Relaxed structures from a DFT study of RuCp2 adsorbed on bare amorphous InGaZnO4

They can include metastable forms and reference structures, such as a clean host or a free molecule. Learned potentials proposed many of the starting structures, and made any amorphous part.

A slab (C10Ga12H16In12O51RuZn12), relaxed in r2SCAN+rVV10 with the first 49 atoms held:
114
Lattice="10.829 0 0 0.3179 10.7511 0 0 0 32" pbc="T T F"
H 6.159 1.301 5.038
H 9.985 6.903 5
O 6.706 1.677 5.732
H 1.831 8.44 5.737
O 10.09 6.826 5.95
H 6.772 5.285 6.134
O 8.868 9.608 6.05
O 2.513 8.651 6.381
H 3.297 10.146 6.561
Zn 3.717 7.121 6.902
Zn 6.086 3.032 7.03
O 6.423 4.947 6.963
O 2.601 5.678 7.016
In 7.698 0.346 7.124
Zn 0.766 6.134 7.088
Ga 9.493 8.29 7.071
O 3.888 10.652 7.162
O 5.386 7.717 7.442
O 4.489 2.702 8.114
O 0.259 7.92 8.051
O 1.716 3.176 8.243
Zn 1.709 9.127 8.236
Ga 4.83 9.322 8.173
O 7.258 2.042 8.269
In 2.622 1.39 8.402
H 9.552 5.044 8.396
O 10.501 5.272 8.447
O 8.415 7.617 8.45
O 6.345 10.305 8.376
In 3.377 4.463 8.578
In 6.727 6.307 8.645
O 9.246 10.389 8.787
O 0.994 0.127 8.881
O 3.435 8.629 9.243
In 5.629 1.426 9.6
O 8.09 4.944 9.619
O 4.987 5.459 9.582
Ga 10.218 0.599 9.681
O 9.913 2.411 9.734
Zn 8.079 2.971 9.749
In 10.23 7.105 9.838
In 7.68 9.351 9.783
In 0.573 3.853 9.89
O 3.678 0.929 10.12
O 2.184 5.177 10.183
Zn 4.381 7.154 10.381
O 6.287 7.765 10.385
O 6.467 2.804 10.964
Zn 2.419 8.977 10.968
O 6.569 0.075 11.021
O 0.613 8.406 10.962
O 10.424 5.502 11.164
O 8.821 8.277 11.193
Zn 5.691 4.559 11.274
Ga 8.696 4.987 11.429
O 9.978 0.271 11.528
O 1.485 2.508 11.478
Ga 2.894 1.268 11.802
O 3.252 7.36 11.882
Ga 7.119 7.501 12.129
Ga 10.216 9.222 12.053
In 2.353 5.48 12.214
O 7.147 5.649 12.156
O 9.036 3.416 12.34
O 2.819 10.275 12.288
O 4.219 4.583 12.54
In 6.366 1.195 12.69
In 10.629 1.992 12.656
O 4.311 1.681 12.936
O 5.772 8.364 13.237
Zn 3.893 8.471 13.348
O 8.324 7.797 13.6
Ga 4.609 3.335 13.823
O 1.098 5.785 13.796
O 10.652 9.493 13.843
O 1.314 1.422 14.032
O 6.481 2.924 13.951
Zn 1.782 10.304 14.003
Ga 8.251 3.387 14.055
O 7.386 10.602 14.258
O 9.284 1.855 14.366
Zn 9.275 10.749 14.361
Zn 0.89 7.663 14.525
O 2.488 8.649 14.614
Ga 6.988 8.83 14.555
O 8.884 4.936 14.842
H 4.053 0.588 15.125
Ga 10.813 5.114 15.148
Ga 8.605 6.806 15.171
O 3.707 3.523 15.334
In 2.007 2.504 15.678
O 10.392 6.875 15.698
O 7.338 7.817 16.029
C 4.048 0.374 16.188
O 0.515 3.777 16.154
H 10.545 1.346 16.255
H 3.887 8.946 16.273
H 0.424 9.438 16.739
C 4.18 9.849 16.79
C 0.168 0.899 17.134
H 4.565 2.369 17.06
C 4.342 1.326 17.231
C 0.65 10.261 17.403
Ru 2.323 0.457 17.596
C 4.355 10.008 18.194
C 0.573 1.633 18.303
H 0.531 2.708 18.388
C 4.33 0.628 18.466
C 1.139 10.134 18.736
H 4.268 9.221 18.927
H 1.366 9.203 19.232
C 0.969 0.693 19.291
H 4.512 1.059 19.438
H 1.326 0.925 20.282

A slab (C10Ga12H16In12O51RuZn12), relaxed in r2SCAN+rVV10 with the first 49 atoms held:
114
Lattice="10.829 0 0 0.3179 10.7511 0 0 0 32" pbc="T T F"
H 6.159 1.301 5.038
H 9.985 6.903 5
O 6.706 1.677 5.732
H 1.831 8.44 5.737
O 10.09 6.826 5.95
H 6.772 5.285 6.134
O 8.868 9.608 6.05
O 2.513 8.651 6.381
H 3.297 10.146 6.561
Zn 3.717 7.121 6.902
Zn 6.086 3.032 7.03
O 6.423 4.947 6.963
O 2.601 5.678 7.016
In 7.698 0.346 7.124
Zn 0.766 6.134 7.088
Ga 9.493 8.29 7.071
O 3.888 10.652 7.162
O 5.386 7.717 7.442
O 4.489 2.702 8.114
O 0.259 7.92 8.051
O 1.716 3.176 8.243
Zn 1.709 9.127 8.236
Ga 4.83 9.322 8.173
O 7.258 2.042 8.269
In 2.622 1.39 8.402
H 9.552 5.044 8.396
O 10.501 5.272 8.447
O 8.415 7.617 8.45
O 6.345 10.305 8.376
In 3.377 4.463 8.578
In 6.727 6.307 8.645
O 9.246 10.389 8.787
O 0.994 0.127 8.881
O 3.435 8.629 9.243
In 5.629 1.426 9.6
O 8.09 4.944 9.619
O 4.987 5.459 9.582
Ga 10.218 0.599 9.681
O 9.913 2.411 9.734
Zn 8.079 2.971 9.749
In 10.23 7.105 9.838
In 7.68 9.351 9.783
In 0.573 3.853 9.89
O 3.678 0.929 10.12
O 2.184 5.177 10.183
Zn 4.381 7.154 10.381
O 6.287 7.765 10.385
O 6.467 2.804 10.964
Zn 2.419 8.977 10.968
O 0.601 8.471 10.86
O 6.593 0.098 10.972
O 10.445 5.526 11.197
Zn 5.742 4.589 11.302
O 8.809 8.273 11.271
Ga 8.708 5.002 11.443
O 9.997 0.283 11.517
O 1.468 2.536 11.552
Ga 2.887 1.284 11.793
O 3.244 7.365 11.912
Ga 10.234 9.259 12.01
In 2.413 5.421 12.182
O 7.183 5.719 12.163
Ga 7.16 7.577 12.211
O 9.004 3.375 12.273
O 2.794 10.291 12.305
In 6.368 1.25 12.625
O 4.291 4.633 12.611
In 10.568 1.946 12.689
O 4.297 1.733 12.89
O 5.851 8.499 13.194
Zn 4.001 8.652 13.25
O 8.209 7.912 13.846
O 10.734 9.343 13.763
O 6.495 2.988 13.917
Ga 4.665 3.322 13.851
Ga 8.251 3.457 14.025
O 1.399 5.322 13.999
Zn 1.711 10.247 14.006
O 1.246 1.407 14.131
O 6.904 0.055 14.198
O 9.276 1.942 14.414
Zn 1.638 7.175 14.62
O 2.661 8.679 14.616
O 8.849 4.992 14.715
H 4.546 6.426 14.671
Ga 6.928 9.049 14.706
Ga 9.66 8.291 14.914
Zn 8.649 0.345 15.044
H 7.195 6.497 15.098
H 4.167 0.034 15.242
In 1.838 3.086 15.205
Ga 10.541 5.201 15.23
O 3.785 3.37 15.404
C 5.017 6.505 15.64
O 10.778 7.015 15.579
C 6.429 6.583 15.857
O 8.763 9.479 15.958
C 4.696 10.407 16.233
O 0.451 3.978 16.311
H 6.506 0.281 16.52
Ru 5.421 8.372 16.797
C 4.381 6.453 16.905
H 2.766 9.52 16.908
C 5.953 10.544 16.918
H 3.319 6.372 17.086
C 3.783 9.796 17.133
C 6.663 6.601 17.261
H 7.629 6.654 17.739
C 5.399 6.511 17.909
C 5.822 10.008 18.221
C 4.477 9.549 18.357
H 5.234 6.502 18.975
H 6.6 9.955 18.965
H 4.057 9.071 19.229

A slab (Ga12H6In12O51Zn12), relaxed in r2SCAN+rVV10 with the first 49 atoms held:
93
Lattice="10.829 0 0 0.3179 10.7511 0 0 0 28" pbc="T T F"
H 6.159 1.301 5.038
H 9.985 6.903 5
O 6.706 1.677 5.732
H 1.831 8.44 5.737
O 10.09 6.826 5.95
H 6.772 5.285 6.134
O 8.868 9.608 6.05
O 2.513 8.651 6.381
H 3.297 10.146 6.561
Zn 3.717 7.121 6.902
Zn 6.086 3.032 7.03
O 6.423 4.947 6.963
O 2.601 5.678 7.016
In 7.698 0.346 7.124
Zn 0.766 6.134 7.088
Ga 9.493 8.29 7.071
O 3.888 10.652 7.162
O 5.386 7.717 7.442
O 4.489 2.702 8.114
O 0.259 7.92 8.051
O 1.716 3.176 8.243
Zn 1.709 9.127 8.236
Ga 4.83 9.322 8.173
O 7.258 2.042 8.269
In 2.622 1.39 8.402
H 9.552 5.044 8.396
O 10.501 5.272 8.447
O 8.415 7.617 8.45
O 6.345 10.305 8.376
In 3.377 4.463 8.578
In 6.727 6.307 8.645
O 9.246 10.389 8.787
O 0.994 0.127 8.881
O 3.435 8.629 9.243
In 5.629 1.426 9.6
O 8.09 4.944 9.619
O 4.987 5.459 9.582
Ga 10.218 0.599 9.681
O 9.913 2.411 9.734
Zn 8.079 2.971 9.749
In 10.23 7.105 9.838
In 7.68 9.351 9.783
In 0.573 3.853 9.89
O 3.678 0.929 10.12
O 2.184 5.177 10.183
Zn 4.381 7.154 10.381
O 6.287 7.765 10.385
O 6.467 2.804 10.964
Zn 2.419 8.977 10.968
O 6.564 0.072 11.011
O 0.617 8.385 10.979
O 10.43 5.505 11.175
O 8.825 8.272 11.183
Zn 5.675 4.551 11.292
Ga 8.693 4.994 11.426
O 9.973 0.253 11.517
O 1.48 2.531 11.517
Ga 2.894 1.274 11.788
O 3.253 7.357 11.891
Ga 7.115 7.503 12.125
Ga 10.217 9.205 12.07
In 2.335 5.487 12.213
O 7.138 5.65 12.152
O 9.037 3.423 12.325
O 2.747 10.311 12.264
In 10.602 1.965 12.636
O 4.208 4.585 12.591
In 6.368 1.168 12.692
O 4.315 1.688 12.904
O 5.764 8.377 13.218
Zn 3.898 8.398 13.413
O 8.318 7.816 13.583
Ga 4.659 3.304 13.828
O 6.5 2.913 13.923
O 1.19 5.679 13.906
O 10.661 9.502 13.85
Ga 8.255 3.382 14.043
Zn 1.781 10.29 13.988
O 1.277 1.414 14.085
O 7.408 10.607 14.243
O 9.285 1.859 14.336
Zn 8.98 0.003 14.411
Ga 6.972 8.853 14.541
Zn 0.929 7.66 14.637
O 2.501 8.657 14.642
O 8.839 4.957 14.814
Ga 10.723 5.136 15.169
Ga 8.557 6.828 15.161
In 1.946 2.865 15.347
O 3.84 3.351 15.416
O 10.351 6.891 15.671
O 7.292 7.826 16.004
O 0.413 3.777 16.18
